Relaxed crystal structures

(C4H6ON3)(HSO4) (Cc), relaxed in r2SCAN+D4:
{"group": "Cc", "cell": {"a": 14.489, "b": 7.403, "c": 7.563, "beta": 111.48}, "sites": [["C", "4a", 0, 0.0535, 0], ["C", "4a", 0.0271, 0.3711, 0.0256], ["C", "4a", 0.3898, 0.2447, 0.2678], ["C", "4a", 0.4464, 0.0953, 0.3672], ["H", "4a", 0.075, 0.4758, 0.1102], ["H", "4a", 0.114, 0.1756, 0.2114], ["H", "4a", 0.1251, 0.1801, 0.6526], ["H", "4a", 0.2734, 0.3432, 0.0426], ["H", "4a", 0.2864, 0.1096, 0.0502], ["H", "4a", 0.3833, 0.4724, 0.7702], ["H", "4a", 0.4248, 0.0406, 0.8173], ["O", "4a", 0.0208, 0.1032, 0.5565], ["O", "4a", 0.1916, 0.2429, 0.7074], ["O", "4a", 0.1993, 0.4301, 0.4456], ["O", "4a", 0.2114, 0.104, 0.4315], ["O", "4a", 0.3448, 0.2765, 0.6617], ["N", "4a", 0.0536, 0.2001, 0.0893], ["N", "4a", 0.3115, 0.2318, 0.1103], ["N", "4a", 0.4192, 0.412, 0.3407], ["S", "4a", 0.2384, 0.2655, 0.552]]}

C2H4N3S2Cl (P-1), relaxed in r2SCAN+D4:
{"group": "P-1", "cell": {"a": 5.645, "b": 9.088, "c": 6.69, "alpha": 81.55, "beta": 66.22, "gamma": 82.86}, "sites": [["S", "2i", 0.8611, 0.4195, 0.8463], ["S", "2i", 0.6566, 0.3758, 0.6695], ["C", "2i", 0.9243, 0.231, 0.9201], ["C", "2i", 0.719, 0.1821, 0.714], ["N", "2i", 0.8448, 0.1291, 0.8422], ["N", "2i", 0.0527, 0.1913, 0.0476], ["N", "2i", 0.6362, 0.0945, 0.6198], ["H", "2i", 0.0892, 0.0797, 0.0871], ["H", "2i", 0.1147, 0.2635, 0.1151], ["H", "2i", 0.6622, 0.9808, 0.6474], ["H", "2i", 0.5403, 0.1413, 0.5216], ["Cl", "2i", 0.6597, 0.7361, 0.6612]]}

C2H4N3S2Br (P-1), relaxed in r2SCAN+D4:
{"group": "P-1", "cell": {"a": 5.52, "b": 9.275, "c": 7.171, "alpha": 79.24, "beta": 67.74, "gamma": 86.81}, "sites": [["S", "2i", 0.8739, 0.4123, 0.8434], ["S", "2i", 0.6506, 0.3687, 0.6853], ["C", "2i", 0.9194, 0.2267, 0.9242], ["C", "2i", 0.6961, 0.1785, 0.7378], ["N", "2i", 0.8257, 0.1263, 0.858], ["N", "2i", 0.0491, 0.188, 0.0457], ["N", "2i", 0.5941, 0.0919, 0.6602], ["H", "2i", 0.0858, 0.0792, 0.0839], ["H", "2i", 0.114, 0.2599, 0.1078], ["H", "2i", 0.6227, 0.981, 0.6832], ["H", "2i", 0.5041, 0.137, 0.562], ["Br", "2i", 0.6661, 0.7302, 0.6535]]}

C3S2Cl4 (P-1), relaxed in r2SCAN+D4:
{"group": "P-1", "cell": {"a": 5.288, "b": 7.858, "c": 11.344, "alpha": 104.66, "beta": 66.83, "gamma": 77.46}, "sites": [["S", "2i", 0.2683, 0.3435, 0.08], ["S", "2i", 0.1137, 0.1352, 0.1239], ["C", "2i", 0.3482, 0.3972, 0.2125], ["C", "2i", 0.1694, 0.163, 0.2658], ["C", "2i", 0.2903, 0.2967, 0.2988], ["Cl", "2i", 0.36, 0.336, 0.4359], ["Cl", "2i", 0.4937, 0.5667, 0.2306], ["Cl", "2i", 0.0722, 1.035, 0.3622], ["Cl", "2i", 1.0895, 0.1838, 0.8737]]}

C3S2Cl4 (P-1), relaxed in vdW-DF2:
{"group": "P-1", "cell": {"a": 5.259, "b": 8.018, "c": 11.559, "alpha": 102.75, "beta": 68.9, "gamma": 76.53}, "sites": [["S", "2i", 0.2687, 0.3527, 0.0867], ["S", "2i", 0.1217, 0.1347, 0.128], ["C", "2i", 0.3448, 0.4025, 0.2199], ["C", "2i", 0.1787, 0.1639, 0.2696], ["C", "2i", 0.2914, 0.2991, 0.3034], ["Cl", "2i", 0.3623, 0.3365, 0.4413], ["Cl", "2i", 0.4865, 0.5736, 0.2411], ["Cl", "2i", 0.0908, 0.0313, 0.3639], ["Cl", "2i", 0.0808, 0.1806, 0.8717]]}

C5H7S2Br (P-1), relaxed in r2SCAN+D4:
{"group": "P-1", "cell": {"a": 5.788, "b": 8.793, "c": 8.459, "alpha": 83.25, "beta": 59.2, "gamma": 93.86}, "sites": [["S", "2i", 0.1749, 0.3558, 0.1526], ["S", "2i", 0.1897, 0.124, 0.1447], ["C", "2i", 0.2908, 0.3629, 0.3008], ["C", "2i", 0.3101, 0.0958, 0.2905], ["C", "2i", 0.346, 0.2241, 0.3598], ["C", "2i", 0.3322, 0.5111, 0.356], ["C", "2i", 0.3747, 0.9412, 0.3318], ["H", "2i", 0.4125, 0.2173, 0.4586], ["H", "2i", 0.2627, 0.4896, 0.5046], ["H", "2i", 0.3074, 0.9149, 0.4796], ["H", "2i", 0.5502, 0.557, 0.2778], ["H", "2i", 0.5953, 0.9421, 0.2498], ["H", "2i", 0.228, 0.5978, 0.3259], ["H", "2i", 0.2798, 0.8512, 0.2963], ["Br", "2i", 0.9726, 0.259, 0.8691]]}

C5H7S2Cl (P21/m), relaxed in r2SCAN+D4:
{"group": "P2_1/m", "cell": {"a": 5.349, "b": 8.763, "c": 8.397, "beta": 119.16}, "sites": [["S", "4f", 0.8065, 0.3667, 0.1318], ["C", "4f", 0.6911, 0.385, 0.2873], ["C", "2e", 0.6451, 0.25, 0.3544], ["C", "4f", 0.65, 0.5389, 0.3435], ["H", "2e", 0.5855, 0.25, 0.4606], ["H", "4f", 0.714, 0.5372, 0.4882], ["H", "4f", 0.4231, 0.5717, 0.268], ["H", "4f", 0.7706, 0.6249, 0.3154], ["Cl", "2e", 0.0164, 0.25, 0.8614]]}

C8H7ONS (Pc), relaxed in r2SCAN+D4:
{"group": "Pc", "cell": {"a": 7.048, "b": 4.437, "c": 12.712, "beta": 110.28}, "sites": [["O", "2a", 0, 0.0447, 0], ["S", "2a", 0.8222, -0.0794, 0.2469], ["N", "2a", 0.8162, 0.0433, 0.1185], ["C", "2a", -0.0221, 0.9606, 0.0872], ["C", "2a", 0.1077, 0.7611, 0.1735], ["C", "2a", 0.0402, 0.7171, 0.2636], ["C", "2a", 0.1407, 0.5241, 0.3518], ["C", "2a", 0.3127, 0.3813, 0.3477], ["C", "2a", 0.3859, 0.4309, 0.2599], ["C", "2a", 0.2832, 0.6197, 0.1722], ["C", "2a", 0.6574, 0.2434, 0.053], ["H", "2a", 0.0851, 0.4851, 0.4197], ["H", "2a", 0.3914, 0.2249, 0.4139], ["H", "2a", 0.5229, 0.3189, 0.2611], ["H", "2a", 0.3349, 0.6592, 0.1025], ["H", "2a", 0.6672, 0.2564, -0.0304], ["H", "2a", 0.5092, 0.1563, 0.047], ["H", "2a", 0.6756, 0.4688, 0.0897]]}

C3S2Cl4 (P21/m), relaxed in r2SCAN+D4:
{"group": "P2_1/m", "cell": {"a": 5.211, "b": 8.635, "c": 8.277, "beta": 90.96}, "sites": [["S", "4f", 0.2697, 0.3689, 0.1237], ["C", "4f", 0.5192, 0.3853, 0.259], ["C", "2e", 0.6242, 0.25, 0.3224], ["Cl", "2e", 0.8635, 0.25, 0.4652], ["Cl", "4f", 0.6391, 0.5607, 0.3039], ["Cl", "2e", 0.8608, 0.25, 0.913]]}

C3H3S2I (Cmcm), relaxed in r2SCAN+D4:
{"group": "Cmcm", "cell": {"a": 9.764, "b": 9.72, "c": 7.61}, "sites": [["S", "8g", 0.1039, 0.1157, 0.25], ["C", "8g", 0.1189, 0.2878, 0.25], ["C", "4c", 0, 0.3641, 0.25], ["H", "4c", 0, 0.4759, 0.25], ["H", "8g", 0.2234, 0.3264, 0.25], ["I", "4c", 0, 0.7617, 0.25]]}

C5H6S2Cl2 (P21/m), relaxed in r2SCAN+D4:
{"group": "P2_1/m", "cell": {"a": 5.174, "b": 8.68, "c": 8.5, "beta": 91.44}, "sites": [["S", "4f", 0.2941, 0.3676, 0.1236], ["C", "4f", 0.5393, 0.3876, 0.2585], ["C", "2e", 0.6398, 0.25, 0.3166], ["C", "4f", 0.6305, 0.5432, 0.303], ["H", "4f", 0.6826, 0.5465, 0.428], ["H", "4f", 0.8053, 0.5723, 0.2383], ["H", "4f", 0.4842, 0.6292, 0.2735], ["Cl", "2e", 0.8812, 0.25, 0.4606], ["Cl", "2e", 0.8658, 0.25, 0.9012]]}

C5H7S2Cl (C2/c), relaxed in r2SCAN+D4:
{"group": "C2/c", "cell": {"a": 12.515, "b": 8.812, "c": 8.753, "beta": 129.77}, "sites": [["S", "8f", 0.0753, 0.1151, 0.2375], ["C", "8f", 0.0892, 0.3074, 0.2387], ["C", "4e", 0, 0.3894, 0.25], ["C", "8f", 0.1894, 0.3746, 0.2212], ["H", "4e", 0, 0.513, 0.25], ["H", "8f", 0.2889, 0.3151, 0.309], ["H", "8f", 0.2061, 0.4934, 0.2655], ["H", "8f", 0.1466, 0.3645, 0.0663], ["Cl", "4e", 0, 0.7899, 0.25]]}

C5H7S2Cl (Pnma), relaxed in r2SCAN+D4:
{"group": "Pnma", "cell": {"a": 14.691, "b": 8.783, "c": 5.371}, "sites": [["S", "8d", 0.0655, 0.3664, 0.71], ["C", "8d", 0.1419, 0.3846, 0.4733], ["C", "4c", 0.1748, 0.25, 0.3752], ["C", "8d", 0.1693, 0.5384, 0.3885], ["H", "4c", 0.226, 0.25, 0.2304], ["H", "8d", 0.243, 0.5413, 0.3639], ["H", "8d", 0.1379, 0.5651, 0.2083], ["H", "8d", 0.1478, 0.6255, 0.5204], ["Cl", "4c", 0.9319, 0.25, 0.125]]}
